Relaxed structures from a DFT study of one Nb atom on free-standing pristine monolayer 1H-MoTe2

They can include metastable forms and reference structures, such as a clean host or a free molecule. Learned potentials proposed many of the starting structures, and made any amorphous part.

A slab (Mo21NbTe42, net moment 3 μB), relaxed in r2SCAN+rVV10:
64
Lattice="15.928 3.0653 0 -10.6187 12.2614 0 0 0 18" pbc="T T F"
Te -3.414 10.15 6.441
Te 5.299 1.142 6.48
Te 1.743 1.157 6.465
Te 0.064 10.194 6.53
Te 5.183 13.225 6.456
Te 1.701 13.277 6.516
Te -3.557 4.144 6.588
Te -0.025 4.13 6.592
Te 3.536 4.127 6.603
Te 7.091 4.125 6.581
Te 10.604 4.126 6.559
Te 14.146 4.102 6.6
Te -1.778 7.176 6.637
Te 1.793 7.159 6.588
Te 5.334 7.184 6.608
Te 8.851 7.208 6.631
Te 3.574 10.223 6.631
Te -1.791 13.276 6.583
Te -5.39 7.256 6.753
Te 7.167 10.315 6.753
Te -7.082 10.341 6.996
Mo 10.613 2.069 8.344
Mo -1.698 11.173 8.331
Mo -4.896 11.429 8.254
Mo -9.256 11.462 8.255
Mo 3.45 14.246 8.328
Mo 0.038 2.08 8.364
Mo 3.509 2.083 8.389
Mo 7.03 2.067 8.353
Mo -1.783 5.118 8.409
Mo 1.758 5.126 8.395
Mo 5.318 5.125 8.393
Mo 8.857 5.128 8.387
Mo 12.359 5.152 8.365
Mo -3.534 8.247 8.436
Mo 0.049 8.202 8.383
Mo 3.547 8.163 8.409
Mo 7.065 8.189 8.439
Mo 10.643 8.194 8.433
Mo 1.745 11.267 8.361
Mo 5.312 11.303 8.436
Mo -7.079 8.199 8.709
Nb -7.082 11.191 9.64
Te 14.142 4.073 10.101
Te -1.775 13.268 10.1
Te 5.3 1.075 10.242
Te -3.524 4.073 10.214
Te -0.011 4.099 10.191
Te 3.537 4.11 10.189
Te 7.095 4.092 10.173
Te 10.621 4.09 10.167
Te 5.297 7.14 10.219
Te 8.857 7.15 10.211
Te -1.729 7.187 10.183
Te 1.776 7.159 10.203
Te 0.027 10.23 10.186
Te 3.503 10.244 10.174
Te -3.469 10.278 10.217
Te 1.719 13.296 10.171
Te 5.228 13.349 10.203
Te 1.754 1.075 10.264
Te -5.177 7.108 10.293
Te 6.953 10.171 10.298
Te -7.083 9.428 11.559

A slab (Mo21NbTe42, net moment 3 μB), relaxed in r2SCAN+rVV10:
64
Lattice="15.928 3.0653 0 -10.6187 12.2614 0 0 0 18" pbc="T T F"
Te 5.306 1.056 6.413
Te -3.54 4.113 6.4
Te -0.007 4.111 6.41
Te 3.538 4.113 6.41
Te 7.077 4.115 6.402
Te 10.621 4.121 6.401
Te 14.156 4.118 6.413
Te -5.317 7.188 6.41
Te -1.78 7.193 6.4
Te 1.765 7.173 6.401
Te 5.312 7.189 6.399
Te 8.844 7.187 6.401
Te 3.548 10.25 6.41
Te -3.546 10.259 6.41
Te 0.01 10.253 6.4
Te 7.079 10.251 6.413
Te -1.777 13.318 6.399
Te 1.774 13.319 6.41
Te 1.768 1.014 6.531
Te -7.115 10.27 6.529
Te 5.342 13.335 6.529
Mo -0.058 2.1 8.234
Mo 3.592 2.103 8.233
Mo 7.074 2.074 8.207
Mo 10.606 2.074 8.195
Mo 1.764 5.135 8.208
Mo 8.848 5.141 8.193
Mo 12.39 5.139 8.207
Mo -1.778 5.153 8.195
Mo 5.31 5.152 8.195
Mo -3.544 8.213 8.207
Mo -0.002 8.207 8.193
Mo 3.531 8.195 8.195
Mo 7.077 8.21 8.206
Mo 10.624 8.199 8.195
Mo 5.315 11.212 8.234
Mo 8.844 11.213 8.233
Mo -5.263 11.309 8.234
Mo -1.757 11.271 8.195
Mo 1.775 11.27 8.207
Mo 3.489 14.37 8.233
Mo -8.851 11.271 8.382
Te 5.334 1.072 10.04
Te -3.542 4.12 9.995
Te 7.082 4.127 9.991
Te 10.608 4.119 9.991
Te 14.128 4.133 10.04
Te -0.026 4.16 10.011
Te 3.557 4.162 10.011
Te -5.284 7.148 10.011
Te -1.77 7.193 9.995
Te 1.761 7.182 9.994
Te 5.307 7.184 9.995
Te 8.851 7.177 9.991
Te 0.004 10.245 9.995
Te 3.515 10.21 10.01
Te 7.08 10.219 10.039
Te -3.495 10.251 10.009
Te -1.771 13.315 9.995
Te 1.722 13.31 10.01
Te 1.767 1.233 10.085
Te -6.926 10.161 10.086
Te 5.153 13.226 10.086
Nb -8.851 11.273 11.601

A slab (Mo21NbTe42, net moment 3 μB), relaxed in r2SCAN+rVV10:
64
Lattice="15.928 3.0653 0 -10.6187 12.2614 0 0 0 18" pbc="T T F"
Te 1.782 1.251 7.125
Te -0.002 4.22 7.115
Te 3.549 4.287 7.108
Te -3.439 10.113 7.086
Te 5.136 13.134 7.108
Te 1.569 13.183 7.092
Te 10.601 4.049 7.219
Te 7.052 4.078 7.199
Te -5.282 7.107 7.218
Te -1.782 7.106 7.194
Te 8.854 7.142 7.218
Te 12.403 7.093 7.191
Te 1.746 7.194 7.184
Te 5.323 7.199 7.213
Te -7.031 10.126 7.214
Te -0.054 10.167 7.196
Te 3.463 10.197 7.217
Te 7.056 10.222 7.171
Te -1.856 13.247 7.206
Te 14.209 3.982 7.31
Te -5.408 13.219 7.296
Mo 7.038 2.044 9
Mo 0.045 2.358 9
Mo 3.476 2.438 9
Mo -1.771 5.078 9
Mo 5.305 5.144 9
Mo 8.815 5.082 9
Mo 12.376 5.078 9
Mo 1.764 5.18 9
Mo -0.033 8.135 9
Mo 10.665 8.125 9
Mo -3.486 8.167 9
Mo 3.498 8.166 9
Mo 7.089 8.214 9
Mo -5.058 10.939 9
Mo 5.274 11.145 9
Mo 8.827 11.123 9
Mo -1.821 11.184 9
Mo 1.653 11.225 9
Nb -10.264 11.961 9
Mo -7.387 12.109 9
Mo 3.226 13.977 9
Mo -0.072 14.237 9
Te 14.209 3.982 10.691
Te -5.408 13.219 10.704
Te 10.601 4.049 10.781
Te 7.051 4.078 10.801
Te -5.282 7.107 10.782
Te -1.782 7.106 10.806
Te 8.854 7.142 10.782
Te 12.403 7.093 10.81
Te 1.746 7.194 10.816
Te 5.323 7.199 10.787
Te -7.031 10.127 10.786
Te -0.054 10.167 10.804
Te 3.463 10.197 10.783
Te 7.056 10.222 10.829
Te -1.856 13.247 10.794
Te 1.782 1.251 10.875
Te -0.002 4.22 10.885
Te 3.549 4.287 10.892
Te -3.439 10.113 10.914
Te 5.136 13.134 10.893
Te 1.569 13.183 10.908

A slab (Mo21NbTe42, net moment 3 μB), relaxed in r2SCAN+rVV10:
64
Lattice="15.928 3.0653 0 -10.6187 12.2614 0 0 0 18" pbc="T T F"
Te -6.957 10.139 6.443
Te 1.766 1.133 6.468
Te 14.138 4.2 6.471
Te -3.477 10.178 6.527
Te 1.638 13.206 6.45
Te -1.84 13.261 6.513
Te 0 4.112 6.596
Te 3.555 4.113 6.579
Te 7.067 4.112 6.555
Te 10.608 4.086 6.593
Te -1.747 7.142 6.587
Te -5.319 7.16 6.631
Te 1.795 7.171 6.604
Te 5.312 7.195 6.626
Te 8.832 7.194 6.587
Te 12.365 7.176 6.589
Te 0.034 10.206 6.624
Te -5.33 13.264 6.576
Te 3.627 10.302 6.753
Te 6.998 10.307 6.751
Te 5.305 13.392 6.992
Mo -8.443 11.427 8.249
Mo 3.492 2.053 8.349
Mo 7.071 2.055 8.34
Mo -5.238 11.162 8.327
Mo -0.091 14.233 8.324
Mo 3.128 14.495 8.254
Mo -0.011 2.071 8.385
Mo -1.777 5.106 8.391
Mo 1.778 5.112 8.389
Mo 5.322 5.118 8.383
Mo 8.824 5.135 8.361
Mo 12.424 5.125 8.36
Mo 0.008 8.149 8.405
Mo -7.073 8.23 8.434
Mo -3.495 8.186 8.38
Mo 3.528 8.174 8.437
Mo 7.102 8.179 8.43
Mo 10.607 8.17 8.405
Mo -1.793 11.249 8.358
Mo 1.767 11.287 8.433
Mo 5.31 11.252 8.708
Nb 5.307 14.24 9.638
Te 10.603 4.057 10.102
Te -5.314 13.255 10.098
Te 1.766 1.064 10.245
Te 0.001 4.095 10.187
Te 3.558 4.08 10.167
Te 7.083 4.076 10.163
Te -1.764 7.142 10.197
Te 1.758 7.126 10.215
Te 5.318 7.136 10.21
Te 8.866 7.123 10.209
Te 12.379 7.146 10.186
Te -5.269 7.171 10.182
Te -3.514 10.214 10.181
Te -0.038 10.227 10.173
Te -7.01 10.267 10.208
Te -1.822 13.28 10.165
Te 1.682 13.331 10.203
Te 14.15 4.124 10.254
Te 3.412 10.157 10.294
Te 7.212 10.158 10.291
Te 5.307 12.478 11.557

A slab (Mo21NbTe42, net moment 3 μB), relaxed in r2SCAN+rVV10:
64
Lattice="15.928 3.0653 0 -10.6187 12.2614 0 0 0 18" pbc="T T F"
Te 5.071 13.173 7.013
Te 3.501 4.289 7.072
Te -3.406 10.105 7.073
Te 5.297 1.044 7.219
Te 1.7 1.093 7.24
Te 14.079 4.05 7.217
Te -0.041 4.093 7.194
Te 7.003 4.127 7.223
Te 10.536 4.07 7.208
Te -5.323 7.124 7.2
Te -1.795 7.111 7.213
Te 12.35 7.117 7.21
Te 1.715 7.162 7.203
Te 5.281 7.211 7.189
Te 8.811 7.165 7.212
Te -7.061 10.159 7.236
Te 0.008 10.186 7.185
Te 3.476 10.184 7.201
Te 7.018 10.231 7.205
Te -1.827 13.226 7.225
Te 1.67 13.268 7.205
Mo -0.125 2.087 9.002
Mo 7.07 2.078 9.005
Mo 3.521 2.508 9.004
Mo -1.795 5.079 9.003
Mo 1.742 5.12 9.003
Mo 8.788 5.128 9.004
Mo 12.313 5.07 9.004
Mo 5.202 5.205 9.004
Mo -3.553 8.165 9.003
Mo -0.033 8.171 9.004
Mo 3.495 8.162 9.003
Mo 7.033 8.205 9.002
Mo 10.603 8.166 9.002
Nb -9.3 10.996 8.999
Mo -4.933 11.026 9.004
Mo -1.766 11.119 9.005
Mo 1.729 11.223 9.003
Mo 5.217 11.232 9
Mo 8.824 11.151 9.001
Mo -7.111 12.264 9.002
Mo 3.454 14.246 9.002
Mo -0.081 14.283 9.005
Te 5.295 1.043 10.788
Te 1.699 1.091 10.763
Te 14.08 4.049 10.789
Te -0.041 4.092 10.812
Te 7.004 4.128 10.785
Te 10.536 4.071 10.801
Te -5.325 7.124 10.804
Te -1.795 7.111 10.793
Te 12.35 7.118 10.796
Te 1.715 7.162 10.803
Te 5.281 7.213 10.817
Te 8.811 7.166 10.794
Te -7.062 10.158 10.766
Te 0.009 10.186 10.822
Te 3.478 10.185 10.802
Te 7.018 10.233 10.796
Te -1.828 13.226 10.785
Te 1.672 13.267 10.802
Te 3.5 4.29 10.935
Te -3.407 10.104 10.935
Te 5.075 13.173 10.987
